Relaxed structures: amorphous SiO2/HfO2 with an oxide layer of 75% Na and 25% Nb

Each slab has the added oxide between SiO2 below and HfO2 above. Learned potentials melted, quenched and relaxed it. DFT then relaxed only its middle, for up to 12 steps.

A slab (Hf24Na6Nb2O104Si24), relaxed in r2SCAN:
160
Lattice="10.5 0 0 0 10.5 0 0 0 29" pbc="T T F"
O 1.71 0.561 5.412
O 2.025 3.406 5.539
O 2.77 6.049 5.801
O 9.518 6.581 5.791
O 8.828 3.955 5.85
O 4.935 7.755 5.915
O 2.35 8.626 5.919
O 10.242 9.147 5.885
Si 1.447 2 6.133
O 10.325 1.927 6.255
Si 1.227 9.735 6.255
O 7.623 1.511 6.36
Si 3.375 7.465 6.37
Si 2.111 4.739 6.515
O 7.717 8.217 6.466
Si 8.882 2.516 6.627
Si 9.522 5.212 6.634
Si 9.323 7.994 6.574
Si 6.15 8.318 6.886
O 0.576 4.932 7.014
O 5.924 9.937 6.978
Si 6.875 0.625 7.526
O 2.175 1.933 7.59
O 3.033 4.495 7.811
O 1.116 10.161 7.845
O 8.635 5.38 8.002
O 3.365 7.484 7.995
O 9.944 7.774 8.08
O 8.842 2.826 8.225
O 5.944 7.46 8.266
O 8.086 10.448 8.371
O 5.98 1.523 8.518
Si 1.67 0.915 8.742
Si 8.258 4.146 8.977
Si 4.543 7.228 9.085
O 6.67 3.954 9.2
O 0.16 1.308 9.333
Si 3.49 4.395 9.352
Si 9.252 0.436 9.545
Na 0.484 5.442 9.538
Si 10.287 8.098 9.646
O 2.914 0.574 9.655
Si 5.836 2.632 9.678
O 4.305 3.072 9.679
O 4.404 5.707 9.651
O 1.37 7.764 9.86
O 9.82 9.538 10.092
O 2.154 4.21 10.261
O 9.115 4.282 10.323
O 4.051 8.186 10.306
O 9.52 7.06 10.63
O 8.477 1.094 10.776
Si 2.505 8.169 11.004
O 6.28 2.26 11.16
Si 2.958 0.531 11.32
O 1.957 1.818 11.61
O 2.057 9.639 11.55
Si 1.917 3.412 11.721
Si 7.585 1.755 11.965
Si 9.363 4.159 11.951
O 4.301 0.44 12.066
O 0.442 3.917 12.124
O 2.627 7.081 12.144
Si 9.308 7.106 12.295
O 8.439 3.006 12.531
O 8.989 5.546 12.631
Na 4.935 7.31 12.633
O 3.045 3.983 12.691
O 7.997 7.968 12.667
O 0.123 7.651 13.013
O 7.284 0.819 13.211
Na 0.588 10.061 13.514
Hf 1.812 7.121 14.114
Na 4.452 10.077 14.096
O 5.559 3.502 14.207
O 0.868 1.671 14.302
Si 7.537 8.173 14.269
O 5.958 8.274 14.327
Nb 3.893 4.284 14.382
O 3.733 6.157 14.361
O 2.344 8.821 14.618
Si 7.592 0.519 14.804
O 8.28 9.56 14.79
O 3.508 2.292 15.113
O 8.229 6.984 15.107
O 8.55 1.608 15.49
O 2.261 4.33 15.502
O 6.138 0.562 15.572
Nb 1.597 2.31 15.748
O 0.666 6.561 15.746
Hf 5.352 2.388 16.025
Na 5.077 7.077 16.06
O 4.989 4.464 16.435
O 0.204 3.378 16.551
Hf 9.266 6.456 16.726
Na 2.058 8.988 16.843
O 1.51 0.854 17.001
Hf 8.891 2.688 17.136
O 8.387 4.675 17.286
Hf 1.884 5.33 17.291
O 6.827 2.674 17.43
O 4.308 1.77 17.64
O 3.195 6.796 17.645
O 6.705 6.652 17.73
Hf 6.297 4.696 17.892
O 9.11 7.963 17.955
O 0.233 5.939 18.196
O 2.467 3.832 18.37
Hf 5.385 0.229 18.486
O 9.513 1.591 18.638
O 3.968 9.397 18.555
Hf 0.76 0.696 18.822
O 6.963 9.636 18.795
O 0.886 9.249 18.938
Hf 7.236 7.775 19.309
O 5.182 4.185 19.382
Hf 3.752 2.822 19.501
Hf 0.065 7.505 19.488
Hf 3.623 7.673 19.459
O 5.18 1.31 20.029
O 2.106 1.482 19.955
O 1.906 6.802 20.036
O 5.399 7.02 19.96
O 8.79 6.761 20.091
O 0.114 2.762 21.65
O 0.119 8.008 21.646
O 3.62 2.758 21.656
O 7.12 2.765 21.661
O 3.629 8.007 21.651
O 7.135 8.013 21.655
O 0.122 0.234 21.84
O 3.627 0.231 21.843
O 0.124 5.48 21.848
O 7.125 0.235 21.85
O 3.625 5.479 21.852
O 7.124 5.486 21.858
Hf 1.873 1.347 22.129
Hf 5.375 1.35 22.141
Hf 8.873 1.354 22.135
Hf 1.874 6.593 22.133
Hf 5.375 6.598 22.14
Hf 8.877 6.601 22.137
Hf 0.121 4.009 23.239
Hf 3.621 4.008 23.243
Hf 7.122 4.015 23.248
Hf 0.125 9.262 23.23
Hf 3.627 9.261 23.234
Hf 7.13 9.263 23.24
O 1.866 2.713 23.604
O 5.368 2.716 23.617
O 8.873 2.72 23.613
O 1.875 7.965 23.599
O 5.38 7.966 23.61
O 8.885 7.969 23.612
O 1.872 5.156 23.667
O 5.369 5.159 23.672
O 8.874 5.163 23.668
O 1.876 10.407 23.654
O 5.375 10.407 23.664
O 8.878 10.413 23.662

A slab (Hf24Na6Nb2O104Si24), relaxed in r2SCAN:
160
Lattice="10.5 0 0 0 10.5 0 0 0 29" pbc="T T F"
O 8.546 9.016 5.424
O 9.991 1.163 5.621
O 8.214 6.169 5.654
O 1.482 3.083 6.05
O 9.409 3.753 6.067
Si 7.879 7.685 6.188
Si 9.007 10.452 6.176
O 6.736 4.058 6.25
O 2.165 5.665 6.333
O 6.249 7.796 6.343
O 7.59 0.715 6.393
Si 10.462 2.546 6.41
Si 8.198 4.75 6.497
O 3.49 7.952 6.637
O 4.088 3.887 6.67
Si 2.477 4.132 6.818
O 5.176 10.099 6.859
Si 4.969 8.501 7.081
Si 2.273 7.023 7.231
Si 5.566 3.624 7.299
O 0.841 7.789 7.281
Si 6.334 0.602 7.411
O 9.816 9.944 7.501
O 5.664 2.043 7.611
O 8.616 7.689 7.626
O 10.492 2.224 7.993
Si 10.016 8.405 8.002
O 8.33 4.993 8.114
O 2.137 4.033 8.403
O 5.89 4.426 8.697
O 4.992 8.235 8.67
O 6.987 0.029 8.776
O 2.608 6.528 8.756
Si 7.31 4.896 9.378
Si 2.171 5.192 9.538
Si 10.482 1.767 9.565
O 10.252 8.079 9.555
Na 4.778 6.406 9.668
O 8.922 1.482 9.927
O 0.846 0.447 10.079
Si 7.773 0.385 10.143
O 7.01 6.307 10.103
O 0.772 5.381 10.325
O 0.609 2.883 10.544
O 7.783 3.835 10.463
Na 5.181 9.346 10.513
O 3.353 4.938 10.62
O 8.407 9.507 10.602
Si 9.542 8.446 10.948
O 6.697 0.7 11.341
Si 0.531 4.217 11.464
Si 7.221 6.696 11.689
O 8.716 7.315 11.742
Si 1.02 10.475 11.654
O 0.237 9.033 11.861
O 5.906 7.618 12.038
Si 8.037 3.975 12.086
O 2.607 10.252 12.074
O 9.61 4.303 12.154
Na 3.941 1.773 12.335
Si 3.33 4.831 12.304
O 1.736 4.41 12.529
O 7.192 5.304 12.509
O 7.27 2.733 12.731
O 0.407 0.945 12.761
O 4.358 3.789 12.822
O 3.67 6.357 12.829
Si 7.111 1.139 12.921
O 8.419 0.405 13.432
Si 4.858 7.361 13.384
O 4.013 8.74 13.66
Si 2.861 9.887 13.721
O 5.83 0.807 13.826
O 9.01 6.432 14.338
Nb 10.082 0.081 14.428
O 3.451 0.752 14.385
Na 5.942 4.312 14.398
O 1.441 9.521 14.385
O 8.91 3.491 14.469
O 5.84 6.816 14.487
Na 0.645 7.281 14.562
Si 4.881 1.056 15.181
O 9.398 9.054 15.18
Nb 9.259 4.887 15.453
Hf 7.758 7.527 15.543
O 0.629 5.26 15.617
O 5.297 2.518 15.728
O 6.522 9.029 15.688
O 10.273 1.237 15.8
O 7.362 5.509 16.056
O 4.806 0.273 16.592
O 9.605 6.86 17.131
Na 0.544 9.011 17.183
O 9.778 3.899 17.306
O 1.72 0.504 17.432
O 1.888 7.227 17.43
Hf 0.604 2.14 17.54
O 1.875 3.721 17.498
O 7.086 0.437 17.624
O 7.197 3.619 17.614
O 7.232 7.507 17.578
Hf 5.925 9.176 17.587
Hf 5.84 2.128 17.742
Hf 0.725 5.599 17.654
Hf 6.174 5.55 17.712
O 4.771 6.97 17.952
O 4.766 4.151 18.075
O 4.199 9.303 18.677
O 9.533 9.143 18.833
O 4.247 1.826 18.933
O 9.612 1.868 18.862
Hf 3.094 7.491 18.945
Hf 2.873 0.263 19.01
Hf 8.568 3.746 19.031
Hf 8.714 7.311 18.979
Hf 8.366 0.223 19.139
Hf 3.126 3.65 19.058
O 9.825 5.537 19.288
O 2.199 5.54 19.416
O 7.205 5.559 19.432
O 1.742 2.095 19.506
O 7.008 9.124 19.519
O 7.111 2.09 19.583
O 1.847 9.057 19.566
O 3.037 0.308 21.159
O 8.289 0.31 21.168
O 3.035 3.812 21.161
O 8.286 3.813 21.168
O 3.037 7.31 21.16
O 8.288 7.309 21.167
O 0.509 0.315 21.359
O 5.761 0.317 21.359
O 0.507 3.814 21.356
O 5.76 3.816 21.359
O 0.51 7.314 21.358
O 5.762 7.316 21.361
Hf 1.623 2.066 21.644
Hf 1.624 5.564 21.644
Hf 1.625 9.064 21.645
Hf 6.875 2.066 21.651
Hf 6.876 5.565 21.653
Hf 6.877 9.066 21.652
Hf 4.288 0.314 22.745
Hf 4.288 3.814 22.745
Hf 4.288 7.314 22.746
Hf 9.541 0.314 22.751
Hf 9.541 3.814 22.75
Hf 9.54 7.314 22.75
O 2.993 2.063 23.115
O 8.245 2.066 23.124
O 2.995 5.566 23.116
O 8.246 5.566 23.126
O 2.995 9.062 23.117
O 8.247 9.062 23.125
O 0.186 2.065 23.172
O 5.434 2.065 23.172
O 0.188 5.563 23.171
O 5.435 5.564 23.173
O 0.187 9.066 23.171
O 5.435 9.067 23.172

A slab (Hf24Na6Nb2O104Si24), relaxed in r2SCAN:
160
Lattice="10.5 0 0 0 10.5 0 0 0 28" pbc="T T F"
O 1.194 2.421 5.003
O 9.444 0.815 5.363
O 3.773 2.955 5.428
O 1.853 4.984 5.386
O 1.628 7.661 5.481
O 5.391 8.342 5.637
Si 2.246 3.444 5.721
O 3.962 6.274 5.707
O 7.312 9.922 5.662
O 5.031 0.62 5.777
Si 0.433 1.247 5.825
O 1.341 10.381 5.782
O 9.752 8.802 5.952
Si 2.404 6.354 6.076
O 6.418 5.698 6.208
Si 0.856 8.887 6.22
Si 8.786 10.09 6.215
Si 4.861 2.137 6.336
O 6.269 3.005 6.348
Si 5.823 9.786 6.251
Si 5.295 6.881 6.351
Si 6.443 4.4 7.2
O 0.125 1.775 7.329
O 2.088 3.343 7.32
O 2.34 6.485 7.705
O 1.108 8.76 7.817
O 8.699 10.322 7.83
O 4.353 1.982 7.887
O 5.719 9.681 7.88
O 5.27 7.155 7.953
O 5.158 4.375 8.196
O 7.704 4.504 8.231
Na 3.127 0.031 8.263
Si 0.986 2.712 8.309
Si 1.553 7.498 8.719
Si 5.941 8.342 8.808
O 0.121 3.906 8.956
Si 4.629 3.108 9.057
O 7.507 8.363 9.156
Si 8.328 9.801 9.334
O 1.539 1.635 9.403
O 0.434 6.592 9.414
O 3.268 3.686 9.677
O 2.567 8.134 9.753
Si 7.779 4.489 9.892
O 7.342 0.403 10.009
Si 0.155 5.12 10.042
O 5.018 8.745 10.082
O 5.5 2.331 10.176
O 9.63 9.507 10.207
O 7.984 2.936 10.293
O 6.346 5.111 10.369
O 3.185 0.053 10.543
O 9.104 5.231 10.486
Si 6.95 1.787 10.761
Si 3.551 8.937 10.779
Si 1.947 1.071 10.91
O 1.41 4.813 11.112
Si 2.799 3.883 11.212
O 0.797 0.295 11.669
O 2.423 2.394 11.749
Si 5.567 5.425 11.796
Si 10.086 9.669 11.811
O 4.986 6.893 11.922
O 4.099 4.492 11.989
O 3.153 8.551 12.252
O 6.974 1.659 12.373
O 8.82 10.421 12.506
O 10.399 8.344 12.564
O 6.782 5.106 12.777
Na 1.236 6.69 12.854
Si 8.258 1.196 13.374
O 9.443 2.293 13.45
Nb 4.268 7.665 13.703
O 10.128 5.168 13.919
Na 7.477 8.861 13.911
O 5.2 9.125 14.056
Si 6.795 5.527 14.401
O 5.22 6.103 14.421
Na 3.611 4.587 14.455
O 7.669 0.567 14.732
Nb 10.332 3.57 14.66
O 2.717 7.19 14.666
Na 5.24 0.883 14.846
O 1.673 3.45 14.812
O 7.641 6.843 14.821
Na 9.912 7.326 14.809
O 7.215 4.08 14.97
O 9.418 2.874 16.228
O 3.733 1.813 16.524
O 8.87 8.852 16.509
O 3.548 5.292 16.617
O 1.124 8.93 16.64
O 1.052 5.433 16.68
O 6.355 8.95 16.67
O 3.62 8.993 16.656
Hf 7.59 0.055 16.828
O 6.6 1.913 16.781
O 8.841 5.521 16.756
O 1.215 1.812 16.856
O 6.315 5.515 16.853
Hf 2.424 7.163 16.871
Hf 2.365 3.606 17.008
Hf 7.608 3.833 16.983
Hf 7.633 7.195 17.029
Hf 2.441 0.14 17.152
O 9.145 0.37 18.041
Hf 10.264 8.947 18.128
Hf 5.068 1.914 18.194
Hf 10.243 2.071 18.214
Hf 4.896 5.384 18.23
Hf 10.226 5.49 18.226
Hf 4.994 8.917 18.21
O 3.827 7.151 18.346
O 3.819 3.573 18.432
O 3.863 0.204 18.548
O 9.052 3.686 18.541
O 9.099 7.269 18.49
O 6.405 0.131 18.618
O 1.127 3.715 18.64
O 1.132 7.21 18.588
O 1.115 0.089 18.708
O 6.319 3.683 18.657
O 6.351 7.26 18.682
O 5.219 1.94 20.331
O 10.469 1.941 20.329
O 5.218 5.443 20.33
O 10.468 5.443 20.328
O 5.218 8.94 20.328
O 10.468 8.943 20.328
O 2.497 1.934 20.526
O 7.747 1.935 20.526
O 2.497 5.433 20.525
O 7.747 5.433 20.527
O 2.497 8.934 20.525
O 7.746 8.934 20.525
Hf 1.383 0.184 20.814
Hf 6.633 0.184 20.813
Hf 1.384 3.684 20.814
Hf 6.634 3.686 20.815
Hf 1.384 7.184 20.812
Hf 6.634 7.184 20.814
Hf 3.969 1.933 21.916
Hf 9.22 1.935 21.915
Hf 3.969 5.434 21.915
Hf 9.22 5.434 21.913
Hf 3.97 8.933 21.913
Hf 9.22 8.934 21.914
O 0.015 0.189 22.287
O 2.825 0.183 22.34
O 5.265 0.186 22.286
O 8.075 0.184 22.338
O 0.015 3.689 22.284
O 2.824 3.683 22.34
O 5.264 3.688 22.286
O 8.075 3.684 22.342
O 0.015 7.189 22.284
O 2.824 7.183 22.338
O 5.265 7.189 22.287
O 8.075 7.184 22.339

A slab (Hf24Na6Nb2O104Si24), relaxed in r2SCAN:
160
Lattice="10.5 0 0 0 10.5 0 0 0 28" pbc="T T F"
O 4.05 3.231 5.024
O 6.595 4.036 5.097
O 1.349 4.02 5.277
O 7.47 6.649 5.287
O 6.12 1.372 5.434
O 5.039 7.69 5.442
O 3.249 5.728 5.507
Si 5.555 2.891 5.609
O 6.96 9.418 5.644
O 9.084 4.483 5.696
Si 2.902 4.169 5.757
Si 7.578 5.099 5.861
Si 6.583 7.89 5.924
O 8.576 0.774 6.116
Si 0.034 3.964 6.261
Si 3.808 7.034 6.271
Si 7.029 0.372 6.37
O 2.605 8.134 6.381
O 0.008 2.388 6.649
O 0.534 10.145 6.613
Si 9.966 0.881 6.926
O 5.448 2.96 7.215
O 2.979 3.756 7.348
Si 1.488 8.949 7.267
O 6.995 5.216 7.397
O 0.316 5.029 7.453
O 6.71 7.757 7.548
O 4.504 6.445 7.645
O 0.514 7.755 7.823
O 6.599 0.377 7.995
Si 6.077 6.374 8.115
Si 4.164 3.02 8.172
O 2.411 9.719 8.352
O 9.461 0.794 8.455
Si 0.559 6.25 8.464
O 3.743 1.508 8.581
Si 2.554 0.565 9.232
O 4.718 3.948 9.412
O 1.904 6.331 9.395
O 1.182 1.325 9.524
O 9.81 5.799 9.513
Si 6.779 0.651 9.654
O 6.188 6.322 9.681
O 9.982 3.103 9.832
Si 9.845 1.432 9.922
O 7.616 4.071 9.921
Na 1.782 3.54 10.229
O 8.183 1.08 10.262
O 5.926 1.975 10.253
Si 6.105 3.593 10.287
Si 9.193 4.457 10.289
O 6.213 9.782 10.43
O 3.27 10.491 10.561
Si 2.314 6.606 10.979
Si 5.485 6.186 11.108
O 3.927 6.471 11.062
O 10.158 0.956 11.501
O 2.079 8.19 11.533
O 5.821 4.636 11.606
O 1.62 5.411 11.769
Si 2.994 9.562 11.817
O 9.443 4.65 11.878
O 6.249 7.362 11.947
Si 6.007 9.024 11.862
O 2.094 2.913 12.442
O 4.446 9.099 12.377
Si 9.41 1.312 12.899
O 2.334 0.015 12.954
O 7.793 1.899 12.951
O 6.911 9.663 12.999
Hf 0.558 4.378 13.279
Na 7.743 5.434 13.259
Na 0.782 8.591 13.505
O 10.241 2.473 13.611
Nb 2.579 1.812 13.796
O 4.494 1.843 13.79
O 9.461 0.025 13.897
O 0.961 6.235 14.143
Nb 6.405 1.976 14.213
O 9.213 7.602 14.245
O 9.444 4.923 14.637
Hf 8.055 9.184 14.631
Na 4.491 8.37 14.797
Si 10.06 6.379 14.94
O 1.697 3.466 14.98
O 6.626 3.494 15.195
O 1.895 0.749 15.384
O 6.952 0.66 15.354
O 6.624 8.023 15.389
O 2.092 8.509 15.414
Na 10.316 1.573 15.639
Si 2.397 9.925 16.179
O 10.322 6.753 16.512
O 4.001 9.887 16.509
O 8.491 9.442 16.661
O 3.589 2.704 16.829
O 8.643 2.426 16.959
Hf 1.923 3.719 16.964
O 2.729 5.776 17.082
O 7.839 5.883 17.075
Hf 7.201 3.967 17.226
Hf 1.611 7.484 17.286
Hf 7.093 7.839 17.334
Hf 7.527 0.607 17.468
O 0.922 2.076 17.632
O 1.707 9.567 17.629
O 6.227 2.097 17.843
O 5.253 7.372 17.845
O 0.262 4.453 18.112
O 5.521 4.491 18.181
O 6.248 9.713 18.172
Hf 9.517 6.046 18.511
Hf 4.286 9.398 18.499
Hf 4.422 2.519 18.562
Hf 9.842 2.629 18.614
Hf 4.121 5.87 18.583
Na 10.16 9.475 18.647
O 0.473 7.334 18.836
O 3.603 0.708 19.04
O 8.707 0.818 19.025
O 8.351 4.154 19.006
O 8.24 7.605 19.023
O 3.11 7.709 18.999
O 3.075 4.081 19.063
O 4.363 2.434 20.718
O 9.613 2.436 20.713
O 4.361 5.932 20.711
O 9.61 5.934 20.706
O 4.366 9.438 20.717
O 9.614 9.439 20.71
O 1.833 2.435 20.912
O 7.082 2.433 20.91
O 1.829 5.935 20.901
O 7.081 5.934 20.9
O 1.836 9.437 20.911
O 7.083 9.434 20.908
Hf 2.95 0.687 21.202
Hf 8.198 0.684 21.195
Hf 2.947 4.187 21.195
Hf 8.197 4.185 21.189
Hf 2.947 7.684 21.193
Hf 8.197 7.684 21.187
Hf 0.358 2.435 22.301
Hf 5.611 2.433 22.303
Hf 0.358 5.934 22.293
Hf 5.61 5.932 22.295
Hf 0.36 9.434 22.298
Hf 5.611 9.432 22.302
O 1.504 0.685 22.725
O 4.312 0.687 22.681
O 6.755 0.681 22.721
O 9.561 0.687 22.672
O 1.502 4.188 22.719
O 4.311 4.188 22.673
O 6.755 4.185 22.717
O 9.56 4.19 22.668
O 1.504 7.682 22.718
O 4.313 7.683 22.668
O 6.756 7.68 22.718
O 9.562 7.686 22.663

A slab (Hf24Na6Nb2O104Si24), relaxed in r2SCAN:
160
Lattice="10.5 0 0 0 10.5 0 0 0 29" pbc="T T F"
O 5.556 5.339 5.482
O 2.915 6.08 5.509
O 3.831 10.454 5.521
O 4.749 7.971 5.603
O 6.627 9.704 5.625
O 1.243 9.675 5.756
O 7.293 3.114 6.034
Si 4.431 6.442 5.987
O 9.223 9.119 6.024
O 1.045 4.351 6.143
O 0.517 7.113 6.141
Si 5.069 9.499 6.061
Si 2.395 0.167 6.32
O 1.891 1.73 6.375
O 9.864 2.401 6.446
Si 1.555 5.878 6.398
Si 6.113 4.17 6.48
Si 0.204 8.68 6.533
Si 7.862 9.688 6.702
Si 0.844 2.901 6.879
Si 8.362 2.306 7.012
O 4.822 3.277 6.953
O 8.015 0.734 7.191
O 4.457 6.346 7.602
O 5.171 9.845 7.66
O 6.718 4.893 7.819
O 2.683 10.059 7.806
O 7.599 8.615 7.917
O 1.917 5.953 7.98
O 0.293 8.938 8.14
Si 4.509 2.993 8.532
O 8.348 3.036 8.482
O 0.941 3.118 8.492
Si 4.021 10.445 8.642
O 3.85 1.557 8.731
Si 3.371 5.82 8.664
Si 7.117 3.914 9.063
O 3.652 4.265 9.082
Na 9.664 5.624 9.219
O 5.878 2.944 9.398
Si 7.662 8.235 9.48
Si 0.062 8.76 9.736
O 9.228 7.787 9.801
O 6.662 7.049 9.862
O 3.408 6.752 9.966
Si 0.743 3.21 10.142
O 4.171 9.917 10.117
O 7.654 4.744 10.298
O 7.296 9.531 10.367
O 10.124 10.162 10.376
O 9.966 2.25 10.523
O 0.541 4.702 10.536
O 1.317 8.166 10.527
O 1.992 2.542 11.048
Si 6.756 5.918 11.081
Si 2.593 7.382 11.251
Si 9.832 0.901 11.374
Na 3.477 4.509 11.709
Si 4.144 9.963 11.735
O 5.446 5.451 11.752
Si 7.252 10.028 11.895
O 8.309 0.775 11.989
O 7.939 6.498 12.036
O 3.554 8.492 12.066
O 3.185 0.61 12.346
O 2.212 6.305 12.316
O 5.677 10.271 12.259
O 0.502 0.913 12.517
Si 1.954 1.677 12.454
Na 0.153 5.423 12.573
O 7.862 8.984 12.987
Si 8.092 7.393 13.356
O 2.155 2.623 13.755
O 9.624 7.115 13.776
O 10 3.47 14.289
Na 3.173 6.893 14.252
O 6.909 7.071 14.411
O 6.855 3.704 14.538
O 1.215 5.508 14.955
Na 8.02 9.962 15.139
O 1.527 8.316 15.195
Nb 8.469 3.295 15.32
Hf 1.312 3.64 15.302
Hf 6.301 5.503 15.41
Nb 0.21 7.212 15.439
O 4.353 5.337 15.472
O 8.712 1.477 15.727
O 8.514 5.166 15.956
O 9.274 8.315 16.054
O 2.551 3.55 16.917
O 0.009 3.29 17.158
Na 3.98 1.527 17.276
O 5.941 6.166 17.283
O 5.279 3.395 17.4
O 0.39 6.525 17.362
O 7.984 3.215 17.452
Hf 4.061 4.983 17.524
O 7.7 10.225 17.455
O 4.651 9.734 17.584
O 10.348 10.313 17.619
O 3.356 7.05 17.745
Hf 8.971 1.387 17.783
Hf 9.129 4.953 17.949
Hf 9.003 8.668 17.998
O 8.394 6.771 18.07
Si 3.887 8.499 18.3
O 2.291 1.474 18.723
Hf 1.359 3.264 18.788
Hf 6.4 3.171 19.018
O 2.474 4.974 18.991
Hf 1.468 6.752 19.011
O 2.431 8.847 18.983
Hf 6.277 10.272 18.984
Hf 6.662 6.612 19.118
Hf 1.147 10.443 19.099
O 7.575 1.428 19.23
O 10.322 1.635 19.444
O 7.683 4.814 19.373
O 0.009 4.965 19.448
O 7.445 8.597 19.352
O 5.116 1.458 19.48
O 5.124 5.015 19.464
O 4.986 8.246 19.493
O 10.442 8.418 19.474
O 1.013 3.223 21.14
O 6.263 3.223 21.138
O 1.014 6.723 21.142
O 6.264 6.724 21.14
O 1.017 10.217 21.144
O 6.265 10.22 21.14
O 3.736 3.231 21.334
O 8.986 3.221 21.332
O 3.735 6.733 21.335
O 8.987 6.726 21.336
O 3.736 10.228 21.335
O 8.988 10.222 21.335
Hf 4.851 1.478 21.621
Hf 10.102 1.473 21.622
Hf 4.851 4.981 21.622
Hf 10.101 4.974 21.622
Hf 4.854 8.48 21.624
Hf 10.105 8.474 21.627
Hf 2.266 3.229 22.724
Hf 7.514 3.222 22.722
Hf 2.266 6.729 22.727
Hf 7.516 6.723 22.725
Hf 2.269 10.227 22.729
Hf 7.517 10.222 22.725
O 0.971 1.479 23.097
O 3.412 1.48 23.146
O 6.219 1.477 23.096
O 8.661 1.472 23.146
O 0.97 4.979 23.098
O 3.412 4.98 23.148
O 6.22 4.977 23.096
O 8.661 4.971 23.145
O 0.975 8.473 23.103
O 6.224 8.474 23.098
O 3.418 8.481 23.154
O 8.666 8.474 23.152

A slab (Hf24Na6Nb2O104Si24), relaxed in r2SCAN:
160
Lattice="10.5 0 0 0 10.5 0 0 0 28" pbc="T T F"
O 7.792 6.409 5.109
O 9.318 0.576 5.223
O 5.131 6.697 5.217
O 0.735 9.336 5.247
O 4.4 3.028 5.299
O 6.5 4.325 5.262
O 9.634 3.344 5.393
O 7.236 1.981 5.548
O 1.735 3.892 5.484
O 2.828 7.731 5.506
O 10.344 5.91 5.6
Si 6.416 5.857 5.684
Si 8.843 1.992 5.883
Si 5.953 2.95 5.864
O 9.013 8.357 5.863
Si 0.259 4.372 6.004
Si 9.833 9.723 5.959
Si 9.035 6.769 6.065
Si 2.049 9.017 6.104
Si 3.193 3.701 6.213
O 2.794 10.474 6.212
Si 3.943 6.858 6.32
O 3.531 5.275 6.694
O 3.059 2.506 7.335
O 6.294 5.914 7.313
O 9.304 1.963 7.452
O 5.747 2.725 7.453
Si 2.815 0.906 7.564
O 0.318 4.396 7.631
O 8.743 6.346 7.637
O 4.352 7.884 7.556
O 1.593 8.544 7.587
O 9.842 10.011 7.559
Si 10.226 0.905 8.286
O 1.346 0.961 8.255
O 3.918 0.04 8.45
Si 7.461 5.685 8.415
O 7.516 4.09 8.732
Si 4.161 8.943 8.837
Si 6.248 3.112 8.921
Si 1.045 4.893 8.989
O 1.066 6.498 9.073
Si 1.411 8.06 9.112
O 2.525 4.237 9.158
O 5.108 3.918 9.722
O 2.888 8.397 9.744
O 9.766 0.725 9.828
O 6.701 1.859 9.831
O 7.136 6.463 9.77
O 5.446 8.963 9.816
O 0.247 8.78 9.972
O 8.052 9.246 10.031
O 0.569 4.236 10.435
Si 9.532 9.721 10.485
Si 2.148 3.59 10.657
Si 6.657 9.198 10.866
O 2.137 2.102 11.116
Si 4.83 4.107 11.314
Si 6.957 6.305 11.376
Si 6.601 1.745 11.453
Na 0.006 1.867 11.608
O 3.268 4.363 11.635
O 6.459 0.116 11.714
O 5.677 5.397 11.781
O 6.747 7.875 11.866
O 5.302 2.648 11.963
O 8.221 5.496 11.979
O 9.478 9.918 12.065
O 7.844 2.427 12.241
Na 2.683 8.238 12.838
O 10.425 3.62 13.128
Nb 8.697 4.045 13.247
Na 3.104 2.294 13.363
O 0.535 0.702 13.614
O 0.633 8.525 13.621
Si 10.191 9.78 13.58
O 4.214 7.106 13.824
Na 7.179 0.989 14.375
Na 6.372 7.537 14.502
O 8.596 5.341 14.635
O 8.975 9.872 14.701
O 8.627 2.828 14.826
Na 0.185 6.8 14.804
Hf 0.142 2.161 14.908
Si 3.893 6.034 14.926
O 5.232 10.409 14.94
O 4.891 4.716 14.979
O 1.764 3.095 15.109
O 2.289 5.736 15.212
O 4.417 6.549 16.449
O 0.158 0.765 16.467
Hf 8.58 4.405 16.475
O 7.149 0.63 16.606
O 3.292 0.845 16.594
O 6.849 8.655 16.603
Nb 5.119 10.093 16.646
O 6.84 3.302 16.676
O 10.352 3.312 16.687
Hf 1.627 4.506 16.707
O 0.113 8.685 16.748
O 3.485 8.877 16.752
Hf 8.685 9.796 16.792
Hf 5.339 4.693 17.046
O 10.128 5.787 16.985
O 3.489 3.785 17.067
O 7.248 5.815 17.076
Hf 1.783 10.02 17.117
O 1.942 6.167 17.998
O 5.196 0.872 18.17
Hf 7.01 1.947 18.184
Hf 3.451 2.116 18.204
Hf 0.179 7.294 18.176
Hf 3.597 7.335 18.173
Hf 6.781 7.385 18.228
Hf 10.44 1.982 18.281
O 8.836 0.665 18.363
O 8.712 8.268 18.508
O 1.692 0.823 18.594
O 8.697 3.317 18.622
O 1.598 3.355 18.627
O 5.302 3.292 18.712
O 5.197 6.071 18.654
O 1.789 8.619 18.691
O 5.234 8.678 18.66
O 3.479 2.18 20.334
O 6.98 2.181 20.336
O 10.482 2.179 20.335
O 3.482 7.432 20.326
O 6.983 7.432 20.328
O 10.481 7.431 20.326
O 3.478 4.706 20.522
O 6.98 4.708 20.524
O 10.482 4.706 20.524
O 3.486 9.959 20.523
O 6.984 9.96 20.521
O 10.481 9.958 20.524
Hf 1.73 3.589 20.817
Hf 5.229 3.592 20.814
Hf 8.73 3.591 20.816
Hf 1.734 8.843 20.807
Hf 5.234 8.843 20.808
Hf 8.732 8.843 20.81
Hf 3.484 0.926 21.917
Hf 6.983 0.927 21.918
Hf 10.482 0.926 21.918
Hf 3.481 6.179 21.91
Hf 6.981 6.179 21.912
Hf 10.483 6.179 21.912
O 1.729 2.219 22.292
O 5.227 2.224 22.29
O 8.733 2.222 22.29
O 1.732 5.029 22.341
O 5.229 5.034 22.336
O 8.73 5.031 22.339
O 1.73 7.472 22.279
O 5.232 7.474 22.282
O 8.734 7.473 22.284
O 1.734 10.277 22.337
O 5.236 10.28 22.339
O 8.73 10.278 22.342
